Relaxed crystal structures

Zn(N3)2 (C2), relaxed in r2SCAN+rVV10:
{"group": "C2", "cell": {"a": 10.826, "b": 5.562, "c": 7.078, "beta": 117.21}, "sites": [["Zn", "4c", 0.1417, 0, 0.9319], ["N", "2a", 0, 0.4285, 0], ["N", "2a", 0, 0.6324, 0], ["N", "2a", 0, 0.8518, 0], ["N", "2b", 0, 0.1872, 0.5], ["N", "4c", 0.0879, 0.1965, 0.6747], ["N", "4c", 0.1542, 0.674, 0.4855], ["N", "4c", 0.1864, 0.6875, 0.6621], ["N", "4c", 0.2179, 0.7064, 0.8499]]}

HfZr2N4 (Cmc21), no spin, relaxed in r2SCAN+rVV10:
{"group": "Cmc2_1", "cell": {"a": 3.112, "b": 10.429, "c": 10.419}, "sites": [["Hf", "4a", 0, 0.1154, 0.26], ["Zr", "4a", 0, 0.3616, 0.0744], ["Zr", "4a", 0, 0.3748, 0.426], ["N", "4a", 0, 0.988, -0.0134], ["N", "4a", 0, 0.4766, 0.2466], ["N", "4a", 0, 0.2762, 0.6246], ["N", "4a", 0, 0.2652, 0.8798]]}

ThHf2N4 (Cmcm), relaxed in r2SCAN+rVV10:
{"group": "Cmcm", "cell": {"a": 3.252, "b": 10.61, "c": 10.703}, "sites": [["Th", "4c", 0, 0.1098, 0.25], ["Hf", "8f", 0, 0.3662, 0.067], ["N", "4a", 0, 0, 0], ["N", "4c", 0, 0.451, 0.25], ["N", "8f", 0, 0.2667, 0.6122]]}

Ge3N4 (P63/m), relaxed in r2SCAN+rVV10:
{"group": "P6_3/m", "cell": {"a": 8.028, "c": 3.076}, "sites": [["Ge", "6h", 0.1706, 0.4064, 0.25], ["N", "2c", "1/3", "2/3", 0.25], ["N", "6h", 0.3306, 0.3035, 0.25]]}

Ge3N4 (Fd-3m), relaxed in r2SCAN+rVV10:
{"group": "Fd-3m", "origin": 2, "cell": {"a": 8.2}, "sites": [["Ge", "8a", 0.125, 0.125, 0.125], ["Ge", "16d", 0.5, 0.5, 0.5], ["N", "32e", 0.258, 0.258, 0.258]]}
